Relaxed structures from a DFT study of Cr on Hf's site in HfZrO4 (P21)

They can include metastable forms and reference structures, such as a clean host or a free molecule. Learned potentials proposed many of the starting structures, and made any amorphous part.

A periodic cell (CrHf15O64Zr16, charge +2), relaxed in r2SCAN:
96
Lattice="-0.0046 0 10.5321 10.0993 0 5.2652 -0.0023 10.1551 5.266" pbc="T T T"
O 0.028 1.085 0.909
O 2.086 0.555 1.962
Zr 1.217 2.502 2.445
O 2.891 3.24 3.314
O 0.083 1.279 3.719
O 5.223 1.275 3.845
O 0.206 6.469 3.891
O 0.213 3.847 4.043
O 7.869 0.75 4.536
O 2.81 0.781 4.538
O 2.836 5.861 4.546
Hf 3.874 2.546 5.094
Hf 6.234 0.014 5.413
Hf 1.171 5.096 5.436
O 2.223 3.335 5.953
O 7.247 3.256 5.97
O 2.18 8.495 5.984
O 4.859 1.249 6.433
O 4.899 6.332 6.46
O 4.881 3.787 6.686
O 2.166 0.727 7.227
O 7.243 0.744 7.157
O 7.26 5.824 7.173
O 2.196 5.857 7.159
Zr 6.243 2.531 7.733
Zr 1.165 2.568 7.695
Zr 1.169 7.595 7.838
Zr 6.284 7.617 7.751
Zr 3.873 5.074 8.041
Zr 8.95 5.095 8.068
Zr 3.889 10.138 8.081
O 2.873 3.246 8.64
O 7.912 3.319 8.606
O 2.892 8.327 8.626
O 8.008 8.339 8.659
O 5.002 1.255 9.121
O 5.243 6.34 9.113
O 0.178 6.349 9.158
O 0.189 3.844 9.317
O 5.269 3.821 9.33
O 5.262 8.883 9.328
O 0.164 8.881 9.434
O 7.774 0.813 9.773
O 2.844 5.812 9.817
O 7.934 5.858 9.835
O 2.361 0.608 9.947
Hf 8.912 2.556 10.313
Hf 3.907 7.582 10.347
Hf 3.926 2.652 10.377
Hf 8.94 7.66 10.428
Hf 6.179 0.016 10.699
Hf 1.181 5.031 10.688
Hf 6.272 5.094 10.687
Hf 1.192 10.13 10.705
O 2.214 3.252 11.232
O 7.247 3.293 11.236
O 2.279 8.386 11.262
O 7.283 8.397 11.284
O 9.914 1.236 11.562
O 4.747 1.256 11.702
O 4.873 6.345 11.732
O 9.918 6.353 11.756
O 4.865 3.819 11.915
O 9.896 3.813 11.911
O 4.895 8.872 11.931
O 9.951 8.842 12.058
O 7.16 0.764 12.428
O 2.179 5.772 12.433
O 7.216 5.806 12.449
Zr 6.226 2.575 13.005
Zr 1.27 7.56 12.979
Zr 6.254 7.604 13.011
Zr 3.866 10.088 13.218
Zr 8.861 0.036 13.253
Zr 3.88 5.084 13.338
Zr 8.918 5.092 13.33
Zr 8.863 10.099 13.348
O 7.873 3.331 13.91
O 2.892 8.334 13.923
O 7.931 8.32 13.938
O 10.013 1.452 14.083
O 5.225 6.359 14.407
O 5.213 3.825 14.599
O 5.248 8.885 14.596
O 0.245 9.165 14.901
O 7.891 5.849 15.101
Hf 8.933 2.505 15.545
Hf 3.938 7.584 15.624
Hf 8.916 7.592 15.696
Hf 6.26 5.037 15.977
Cr 1.25 9.992 16.138
O 7.295 8.449 16.56
O 9.932 6.294 17.004
O 9.903 3.698 17.194
O 4.857 8.859 17.2
O 9.993 8.848 17.321

A periodic cell (CrHf15O64Zr16, atomic moments summing to 1.8 μB), relaxed in r2SCAN:
96
Lattice="-0.0046 0 10.5321 10.0993 0 5.2652 -0.0023 10.1551 5.266" pbc="T T T"
O 2.179 0.66 1.925
Zr 1.196 2.507 2.43
O 2.885 3.234 3.331
O 0.14 1.267 3.782
O 5.228 1.262 3.849
O 0.191 6.381 3.882
O 0.195 3.815 4.061
O 7.865 0.745 4.548
O 2.836 0.755 4.545
O 2.845 5.822 4.575
Hf 3.872 2.535 5.094
Hf 1.165 5.08 5.435
O 2.21 3.303 5.954
O 7.245 3.256 5.969
O 2.216 8.414 5.983
O 10.05 1.177 6.315
O 4.853 1.252 6.449
O 4.871 6.324 6.465
O 4.87 3.791 6.687
O 2.157 0.715 7.192
O 7.234 0.734 7.173
O 2.17 5.802 7.185
O 7.22 5.779 7.187
Zr 6.224 2.527 7.737
Zr 1.163 2.556 7.717
Zr 1.188 7.611 7.771
Zr 6.261 7.598 7.751
Zr 3.864 5.058 8.069
Zr 8.925 5.087 8.079
Zr 3.892 10.138 8.068
O 2.88 3.214 8.63
O 7.914 3.275 8.612
O 2.896 8.318 8.63
O 7.972 8.314 8.627
O -0.003 1.41 8.928
O 5.103 1.241 9.12
O 5.227 6.326 9.123
O 0.181 6.364 9.151
O 0.192 3.849 9.34
O 0.194 8.89 9.35
O 5.234 3.789 9.353
O 5.256 8.867 9.352
O 7.848 0.764 9.788
O 2.835 5.818 9.832
O 7.908 5.84 9.833
O 2.617 0.67 9.924
Hf 8.914 2.538 10.335
Hf 3.865 2.545 10.394
Hf 3.877 7.596 10.374
Hf 8.986 7.678 10.371
Hf 1.166 5.081 10.72
Hf 6.247 5.073 10.694
Hf 1.182 10.149 10.682
Hf 6.23 10.154 10.698
O 2.212 3.312 11.243
O 7.252 3.281 11.234
O 2.229 8.379 11.26
O 7.294 8.387 11.264
O 9.926 1.264 11.625
O 4.836 1.248 11.716
O 4.865 6.337 11.726
O 9.91 6.362 11.745
O 4.862 3.794 11.938
O 9.902 3.819 11.93
O 4.88 8.876 11.957
O 9.98 8.88 11.955
O 7.21 0.732 12.435
O 2.155 5.805 12.467
O 7.206 5.784 12.455
Zr 6.239 2.547 13.006
Zr 6.247 7.608 13.008
Zr 1.183 7.651 13.038
Zr 8.922 0.011 13.31
Zr 3.851 5.077 13.329
Zr 8.917 5.093 13.342
Zr 3.824 10.111 13.302
Zr 8.919 10.135 13.29
O 7.9 3.304 13.899
O 2.919 8.29 13.888
O 7.953 8.326 13.887
O 5.222 6.341 14.394
O 5.221 3.806 14.608
O 5.251 8.87 14.617
O 0.252 8.989 14.655
O 7.889 5.847 15.104
Hf 8.947 2.501 15.595
Hf 3.901 7.592 15.638
Hf 8.931 7.62 15.65
Hf 6.24 5.046 15.969
Hf 6.222 10.148 15.969
Cr 1.316 10.041 16.151
O 7.269 8.379 16.521
O 9.897 6.34 17.021
O 9.899 3.759 17.205
O 4.883 8.86 17.221
O 9.934 8.882 17.212

A periodic cell (CrHf15O64Zr16, charge -2, atomic moments summing to 3.5 μB), relaxed in r2SCAN:
96
Lattice="-0.0046 0 10.5321 10.0993 0 5.2652 -0.0023 10.1551 5.266" pbc="T T T"
O 2.157 0.719 1.903
Zr 1.156 2.525 2.411
Zr 3.843 0.02 2.772
O 2.892 3.213 3.317
O 5.22 1.273 3.849
O 0.209 1.288 3.883
O 0.206 6.381 3.889
O 0.19 3.838 4.063
O 2.86 0.726 4.564
O 7.861 0.752 4.568
O 2.893 5.726 4.578
Hf 3.858 2.539 5.085
Hf 1.166 0.025 5.421
Hf 6.207 0.004 5.443
Hf 1.181 5.093 5.452
O 2.176 3.254 5.938
O 7.244 3.269 5.966
O 2.231 8.016 6.003
O 4.829 1.278 6.462
O 4.867 6.33 6.471
O 9.72 1.388 6.609
O 4.865 3.803 6.678
O 2.131 0.7 7.186
O 7.143 0.667 7.216
O 7.21 5.787 7.194
O 2.102 5.655 7.26
Zr 6.234 2.535 7.733
Zr 1.159 2.559 7.742
Zr 1.187 7.625 7.714
Zr 6.237 7.631 7.738
Zr 8.943 0.039 8.027
Zr 3.832 0.014 8.1
Zr 3.864 5.067 8.079
Zr 8.928 5.118 8.084
O 2.9 3.224 8.598
O 7.933 3.274 8.605
O 2.892 8.334 8.616
O 7.953 8.322 8.609
O 0.031 1.402 9.012
O 5.24 1.274 9.13
O 5.237 6.351 9.127
O 0.179 6.379 9.155
O 5.229 3.807 9.347
O 0.2 3.864 9.339
O 0.191 8.918 9.313
O 5.252 8.888 9.322
O 2.866 0.733 9.808
O 7.9 0.756 9.815
O 2.855 5.831 9.844
O 7.909 5.834 9.839
Hf 3.831 2.496 10.355
Hf 8.935 2.557 10.352
Hf 3.875 7.631 10.364
Hf 8.991 7.693 10.363
Hf 6.225 0.012 10.691
Hf 1.16 5.125 10.717
Hf 6.235 5.079 10.699
O 2.205 3.327 11.226
O 7.253 3.279 11.225
O 2.189 8.361 11.231
O 7.262 8.365 11.224
O 4.861 1.271 11.724
O 9.901 1.288 11.693
O 4.856 6.347 11.718
O 9.882 6.361 11.745
O 4.881 3.805 11.95
O 9.896 3.821 11.932
O 4.853 8.882 11.922
O 9.947 8.909 11.911
O 7.208 0.719 12.445
O 2.148 5.812 12.474
O 7.198 5.784 12.458
Zr 6.236 2.55 13.007
Zr 6.235 7.637 12.984
Zr 1.167 7.686 13.018
Zr 8.934 0.033 13.336
Zr 3.849 5.064 13.315
Zr 8.914 5.108 13.341
O 7.904 3.309 13.886
O 2.922 8.287 13.87
O 7.951 8.307 13.858
O 5.242 6.332 14.377
O 5.229 3.804 14.61
O 0.224 8.942 14.554
O 5.271 8.891 14.583
O 7.899 5.835 15.116
Hf 8.95 2.526 15.629
Hf 3.898 7.573 15.612
Hf 8.927 7.651 15.616
Hf 6.231 5.058 15.968
Cr 1.31 10.023 16.031
O 7.244 8.365 16.498
O 9.893 6.403 17.022
O 9.929 3.88 17.19
O 4.857 8.884 17.19
O 9.901 8.922 17.171

A periodic cell (CrHf15O64Zr16, charge -4, atomic moments summing to 1.9 μB), relaxed in r2SCAN:
96
Lattice="-0.0046 0 10.5321 10.0993 0 5.2652 -0.0023 10.1551 5.266" pbc="T T T"
Zr 1.175 2.568 2.43
O 2.851 3.324 3.406
O 5.19 1.255 3.841
O 0.241 1.329 3.923
O 0.191 6.338 3.884
O 0.158 3.842 4.091
O 2.829 0.72 4.519
O 7.846 0.764 4.542
O 2.852 5.821 4.598
Hf 3.861 2.522 5.079
Hf 1.144 0.026 5.417
Hf 1.183 5.071 5.462
O 2.192 3.256 5.968
O 7.249 3.282 5.963
O 2.243 8.302 5.996
Cr 1.218 10.037 6.215
O 4.833 1.258 6.451
O 9.923 1.333 6.454
O 4.844 6.336 6.473
O 4.863 3.793 6.709
O 7.226 0.728 7.143
O 2.137 0.705 7.15
O 2.163 5.729 7.215
O 7.188 5.776 7.206
Zr 6.231 2.505 7.742
Zr 6.196 7.622 7.745
Zr 1.184 7.69 7.725
Zr 1.166 2.535 7.758
Zr 9.033 0.009 8.023
Zr 3.773 10.078 8.032
Zr 3.821 0.005 8.107
Zr 3.85 5.043 8.122
Zr 8.904 5.094 8.09
O 2.871 3.23 8.633
O 7.918 3.261 8.613
O 2.972 8.214 8.632
O 7.883 8.305 8.611
O 0.012 1.409 8.991
O 5.273 1.225 9.092
O 5.24 6.315 9.149
O 0.16 6.383 9.166
O 5.252 8.872 9.334
O 5.195 3.762 9.407
O 0.191 3.87 9.356
O 0.171 8.892 9.351
O 2.87 0.729 9.732
O 7.936 0.758 9.815
O 7.885 5.786 9.849
O 2.84 5.833 9.857
Hf 8.948 7.635 10.32
Hf 8.936 2.541 10.36
Hf 3.884 7.613 10.394
Hf 3.718 2.372 10.452
Hf 6.276 0.001 10.663
Hf 6.201 5.019 10.72
Hf 1.147 5.154 10.732
Hf 6.218 10.148 10.711
O 7.269 3.274 11.248
O 2.203 3.466 11.233
O 7.219 8.331 11.213
O 2.188 8.368 11.228
O 5.014 1.274 11.656
O 9.902 1.279 11.702
O 4.848 6.318 11.735
O 9.914 6.335 11.736
O 9.788 8.81 11.842
O 4.864 8.867 11.933
O 4.898 3.793 12.041
O 9.916 3.809 11.963
O 2.559 1.186 12.22
O 7.252 0.684 12.439
O 2.142 5.847 12.488
O 7.211 5.787 12.463
Zr 6.24 2.494 13.019
Zr 6.24 7.621 12.992
Zr 1.146 7.693 13.033
Zr 3.836 5.078 13.341
Zr 8.924 5.108 13.343
Zr 8.957 0.005 13.351
O 7.909 3.307 13.883
O 2.922 8.278 13.855
O 7.927 8.309 13.88
O 5.233 6.323 14.391
O 0.132 8.849 14.478
O 5.256 8.867 14.595
O 5.223 3.793 14.653
O 7.882 5.824 15.12
Hf 8.946 2.531 15.612
Hf 3.869 7.62 15.627
Hf 8.908 7.637 15.624
Hf 6.213 5.059 15.984
O 7.23 8.331 16.503
O 9.864 6.4 17.046
O 9.886 8.917 17.147
O 9.885 3.862 17.197
O 4.867 8.882 17.182

A periodic cell (CrHf15O64Zr16, charge -3, atomic moments summing to 4.2 μB), relaxed in r2SCAN:
96
Lattice="-0.0046 0 10.5321 10.0993 0 5.2652 -0.0023 10.1551 5.266" pbc="T T T"
O 2.174 0.747 1.911
Zr 1.159 2.529 2.409
Zr 3.845 0.028 2.778
O 2.896 3.218 3.321
O 0.217 1.285 3.886
O 5.237 1.268 3.863
O 0.223 6.368 3.905
O 0.196 3.83 4.061
O 2.86 0.735 4.574
O 7.866 0.753 4.569
O 2.898 5.719 4.581
Hf 3.862 2.543 5.086
Hf 1.164 0.026 5.422
Hf 6.205 0.003 5.44
Hf 1.177 5.094 5.456
O 2.177 3.252 5.937
O 7.248 3.269 5.963
O 2.212 7.989 5.988
O 4.832 1.283 6.463
O 4.863 6.333 6.474
O 9.726 1.384 6.606
O 4.866 3.809 6.67
O 2.128 0.697 7.19
O 7.147 0.664 7.212
O 7.209 5.786 7.196
O 2.096 5.645 7.263
Zr 6.234 2.535 7.73
Zr 1.168 2.558 7.739
Zr 1.18 7.621 7.714
Zr 6.226 7.634 7.732
Zr 8.948 0.027 8.032
Zr 3.834 0.011 8.109
Zr 3.868 5.069 8.086
Zr 8.929 5.117 8.091
O 2.901 3.242 8.601
O 7.939 3.272 8.603
O 2.886 8.347 8.615
O 7.939 8.322 8.614
O 0.037 1.396 9.012
O 5.263 1.275 9.139
O 5.247 6.35 9.137
O 0.173 6.377 9.161
O 5.244 3.806 9.335
O 0.209 3.859 9.336
O 0.196 8.913 9.31
O 5.252 8.885 9.317
O 2.87 0.775 9.794
O 7.907 0.751 9.821
O 2.849 5.848 9.843
O 7.91 5.834 9.843
Hf 3.835 2.503 10.349
Hf 8.935 2.552 10.349
Hf 3.87 7.637 10.361
Hf 8.991 7.686 10.36
Hf 6.222 0.017 10.687
Hf 1.158 5.129 10.718
Hf 6.229 5.081 10.701
O 2.214 3.347 11.23
O 7.257 3.28 11.223
O 2.187 8.37 11.226
O 7.262 8.36 11.223
O 4.864 1.275 11.724
O 9.899 1.29 11.698
O 4.841 6.347 11.723
O 9.865 6.352 11.753
O 4.889 3.81 11.948
O 9.899 3.819 11.928
O 4.856 8.886 11.906
O 9.922 8.891 11.922
O 7.206 0.708 12.445
O 2.146 5.816 12.474
O 7.192 5.775 12.462
Zr 6.237 2.545 13.004
Zr 6.23 7.632 12.979
Zr 1.155 7.684 13.013
Zr 8.933 0.026 13.334
Zr 3.845 5.061 13.315
Zr 8.915 5.1 13.345
O 7.909 3.304 13.888
O 2.916 8.294 13.878
O 7.941 8.307 13.868
O 5.243 6.327 14.383
O 0.218 8.935 14.546
O 5.238 3.802 14.607
O 5.273 8.889 14.576
O 7.895 5.837 15.117
Hf 8.956 2.523 15.627
Hf 3.894 7.57 15.606
Hf 8.921 7.653 15.615
Hf 6.229 5.061 15.969
Cr 1.328 10.02 16.026
O 7.235 8.364 16.496
O 9.883 6.4 17.026
O 9.926 3.881 17.182
O 4.843 8.887 17.177
O 9.888 8.927 17.152

A periodic cell (CrHf15O64Zr16, charge -1, atomic moments summing to 2.7 μB), relaxed in r2SCAN:
96
Lattice="-0.0046 0 10.5321 10.0993 0 5.2652 -0.0023 10.1551 5.266" pbc="T T T"
O 2.157 0.651 1.917
Zr 1.171 2.51 2.414
O 2.886 3.214 3.319
O 0.172 1.274 3.822
O 5.223 1.264 3.855
O 0.195 6.375 3.88
O 0.193 3.821 4.061
O 2.848 0.734 4.554
O 7.858 0.746 4.556
O 2.861 5.788 4.578
Hf 3.864 2.532 5.092
Hf 1.177 0.004 5.42
Hf 6.213 0.005 5.447
Hf 1.173 5.075 5.44
O 2.195 3.279 5.947
O 7.247 3.266 5.966
O 2.238 8.291 5.979
O 9.924 1.261 6.421
O 4.842 1.271 6.464
O 4.873 6.334 6.466
O 4.867 3.803 6.682
O 2.142 0.703 7.182
O 7.205 0.719 7.189
O 2.156 5.76 7.204
O 7.214 5.779 7.191
Zr 1.16 2.545 7.731
Zr 6.223 2.537 7.737
Zr 6.253 7.61 7.746
Zr 1.204 7.608 7.752
Zr 8.937 0.02 8.015
Zr 3.87 5.064 8.079
Zr 8.924 5.096 8.077
Zr 3.875 10.151 8.055
O 2.886 3.227 8.605
O 7.928 3.265 8.606
O 2.907 8.314 8.621
O 7.97 8.309 8.616
O 0.009 1.4 8.965
O 5.197 1.25 9.128
O 5.235 6.335 9.128
O 0.182 6.365 9.147
O 5.225 3.79 9.35
O 0.194 3.85 9.344
O 0.201 8.898 9.328
O 5.258 8.877 9.343
O 7.885 0.751 9.802
O 2.843 5.823 9.838
O 7.907 5.827 9.836
O 2.78 0.692 9.861
Hf 8.923 2.543 10.344
Hf 3.823 2.482 10.362
Hf 3.881 7.614 10.378
Hf 8.976 7.669 10.366
Hf 6.232 0.004 10.7
Hf 1.163 5.097 10.718
Hf 6.232 5.064 10.698
O 2.205 3.309 11.233
O 7.254 3.276 11.23
O 2.205 8.36 11.241
O 7.283 8.382 11.248
O 4.852 1.258 11.73
O 9.916 1.271 11.652
O 4.861 6.34 11.724
O 9.909 6.361 11.74
O 9.903 3.816 11.937
O 9.983 8.889 11.94
O 4.874 3.798 11.95
O 4.868 8.881 11.952
O 7.214 0.727 12.44
O 2.151 5.8 12.471
O 7.206 5.789 12.451
Zr 6.234 2.547 13.009
Zr 6.24 7.624 13
Zr 1.177 7.66 13.03
Zr 8.928 0.019 13.327
Zr 3.852 5.066 13.323
Zr 8.913 5.096 13.34
Zr 3.806 10.149 13.377
O 7.898 3.311 13.891
O 2.923 8.28 13.873
O 7.958 8.329 13.866
O 5.233 6.331 14.381
O 5.22 3.803 14.614
O 5.262 8.873 14.613
O 0.235 8.961 14.632
O 7.891 5.848 15.105
Hf 8.948 2.509 15.615
Hf 3.905 7.59 15.627
Hf 8.931 7.634 15.629
Hf 6.236 5.052 15.967
Cr 1.275 9.959 16.155
O 7.264 8.37 16.511
O 9.896 6.367 17.016
O 9.911 3.816 17.202
O 4.884 8.872 17.215
O 9.923 8.897 17.2

A periodic cell (CrHf15O64Zr16, charge +1, atomic moments summing to 0.9 μB), relaxed in r2SCAN:
96
Lattice="-0.0046 0 10.5321 10.0993 0 5.2652 -0.0023 10.1551 5.266" pbc="T T T"
O 2.091 0.536 1.956
Zr 1.178 2.522 2.448
O 2.89 3.22 3.315
O 0.125 1.268 3.773
O 5.235 1.267 3.849
O 0.201 6.393 3.888
O 0.208 3.818 4.05
O 2.83 0.756 4.535
O 7.869 0.753 4.542
O 2.849 5.825 4.566
Hf 3.873 2.538 5.088
Hf 6.248 0.002 5.419
Hf 1.166 5.087 5.438
O 2.214 3.308 5.949
O 7.246 3.251 5.968
O 2.198 8.398 5.979
O 10.069 1.169 6.294
O 4.859 1.243 6.435
O 4.88 6.321 6.459
O 4.873 3.784 6.683
O 2.169 0.718 7.218
O 7.228 0.731 7.174
O 2.177 5.807 7.183
O 7.232 5.789 7.178
Zr 6.237 2.528 7.729
Zr 1.168 2.568 7.709
Zr 6.273 7.599 7.742
Zr 1.185 7.603 7.791
Zr 3.873 5.069 8.052
Zr 8.934 5.095 8.076
Zr 3.916 10.119 8.096
O 2.887 3.222 8.643
O 7.923 3.281 8.605
O 2.904 8.302 8.633
O 7.977 8.317 8.632
O 5.025 1.255 9.129
O 5.236 6.34 9.118
O 0.194 6.361 9.164
O 5.272 3.819 9.333
O 0.197 3.851 9.334
O 5.255 8.878 9.34
O 0.191 8.889 9.375
O 7.815 0.781 9.785
O 2.855 5.794 9.84
O 7.926 5.846 9.829
O 2.41 0.574 9.927
Hf 8.913 2.543 10.332
Hf 3.927 2.644 10.391
Hf 3.884 7.582 10.369
Hf 8.989 7.685 10.382
Hf 6.2 0.002 10.706
Hf 1.174 5.067 10.717
Hf 6.272 5.097 10.69
Hf 1.185 10.142 10.693
O 2.215 3.263 11.245
O 7.244 3.279 11.231
O 2.251 8.384 11.271
O 7.3 8.391 11.267
O 9.924 1.255 11.609
O 4.742 1.24 11.708
O 4.877 6.34 11.731
O 9.915 6.366 11.755
O 4.871 3.811 11.922
O 9.899 3.82 11.922
O 4.901 8.866 11.935
O 9.975 8.879 11.982
O 7.174 0.739 12.437
O 2.163 5.798 12.462
O 7.219 5.788 12.454
Zr 6.245 2.561 13.012
Zr 1.199 7.639 13.043
Zr 6.266 7.601 13.01
Zr 3.868 10.083 13.231
Zr 8.909 0.015 13.301
Zr 3.858 5.084 13.333
Zr 8.93 5.099 13.345
Zr 8.899 10.127 13.312
O 7.891 3.319 13.902
O 2.924 8.305 13.893
O 7.962 8.32 13.898
O 10.065 1.438 14.152
O 5.228 6.347 14.396
O 5.217 3.812 14.6
O 5.256 8.881 14.6
O 0.239 9.028 14.715
O 7.894 5.849 15.102
Hf 8.951 2.502 15.581
Hf 3.914 7.585 15.63
Hf 8.933 7.613 15.669
Hf 6.25 5.041 15.966
Cr 1.313 10.03 16.213
O 7.273 8.403 16.521
O 9.911 6.332 17.022
O 9.904 3.753 17.2
O 4.875 8.856 17.211
O 9.952 8.876 17.241

A periodic cell (CrHf15O64Zr16, charge -1, atomic moments summing to 2.7 μB), relaxed in r2SCAN:
96
Lattice="-0.0046 0 10.5321 10.0993 0 5.2652 -0.0023 10.1551 5.266" pbc="T T T"
O 2.129 0.651 1.884
Zr 1.152 2.512 2.401
Zr 3.857 -0.001 2.772
O 2.875 3.215 3.308
O 0.179 1.277 3.84
O 5.212 1.267 3.842
O 0.186 6.374 3.862
O 0.182 3.823 4.045
O 2.838 0.731 4.533
O 7.853 0.749 4.546
O 2.855 5.789 4.564
Hf 3.852 2.534 5.077
Hf 1.159 0.012 5.409
Hf 6.201 0.005 5.428
Hf 1.165 5.08 5.425
O 2.18 3.281 5.935
O 7.237 3.264 5.953
O 2.221 8.292 5.956
O 4.825 1.27 6.448
O 9.838 1.3 6.48
O 4.863 6.335 6.451
O 4.859 3.804 6.665
O 2.134 0.705 7.167
O 7.171 0.694 7.186
O 2.146 5.767 7.186
O 7.204 5.781 7.175
Zr 1.147 2.548 7.723
Zr 6.214 2.533 7.723
Zr 1.183 7.621 7.732
Zr 6.241 7.617 7.726
Zr 8.93 0.029 8.008
Zr 3.858 5.065 8.063
Zr 8.915 5.099 8.063
O 2.876 3.223 8.591
O 7.919 3.261 8.591
O 2.895 8.31 8.599
O 7.964 8.31 8.598
O 0.033 1.382 8.995
O 5.188 1.253 9.118
O 5.228 6.337 9.111
O 0.176 6.369 9.13
O 0.184 3.849 9.323
O 5.214 3.79 9.334
O 0.191 8.902 9.307
O 5.245 8.88 9.319
O 2.786 0.672 9.845
O 7.88 0.751 9.793
O 2.839 5.819 9.823
O 7.898 5.827 9.825
Hf 8.915 2.548 10.335
Hf 8.963 7.664 10.348
Hf 3.815 2.487 10.351
Hf 3.871 7.615 10.358
Hf 6.22 0.006 10.685
Hf 1.153 5.102 10.699
Hf 6.218 5.067 10.68
O 2.186 3.299 11.214
O 7.238 3.273 11.213
O 2.193 8.362 11.219
O 7.264 8.372 11.221
O 4.839 1.259 11.718
O 9.896 1.279 11.666
O 4.848 6.339 11.708
O 9.895 6.365 11.727
O 4.861 3.798 11.932
O 9.891 3.821 11.918
O 4.856 8.88 11.925
O 9.968 8.903 11.905
O 7.203 0.719 12.428
O 7.194 5.781 12.436
O 2.143 5.796 12.452
Zr 6.224 2.544 12.994
Zr 6.231 7.624 12.978
Zr 1.168 7.658 13.004
Zr 8.922 0.024 13.321
Zr 3.844 5.065 13.308
Zr 8.902 5.098 13.326
Zr 3.806 10.147 13.35
O 7.953 8.314 13.841
O 7.896 3.298 13.872
O 2.915 8.275 13.855
O 5.226 6.333 14.369
O 5.214 3.802 14.597
O 5.258 8.873 14.587
O 0.24 8.954 14.605
O 7.888 5.84 15.094
Hf 8.938 2.518 15.608
Hf 3.901 7.592 15.603
Hf 8.919 7.639 15.611
Hf 6.225 5.054 15.952
Cr 1.289 9.938 16.101
O 7.247 8.365 16.487
O 9.889 6.377 16.999
O 9.908 3.838 17.182
O 4.866 8.876 17.19
O 9.91 8.905 17.18
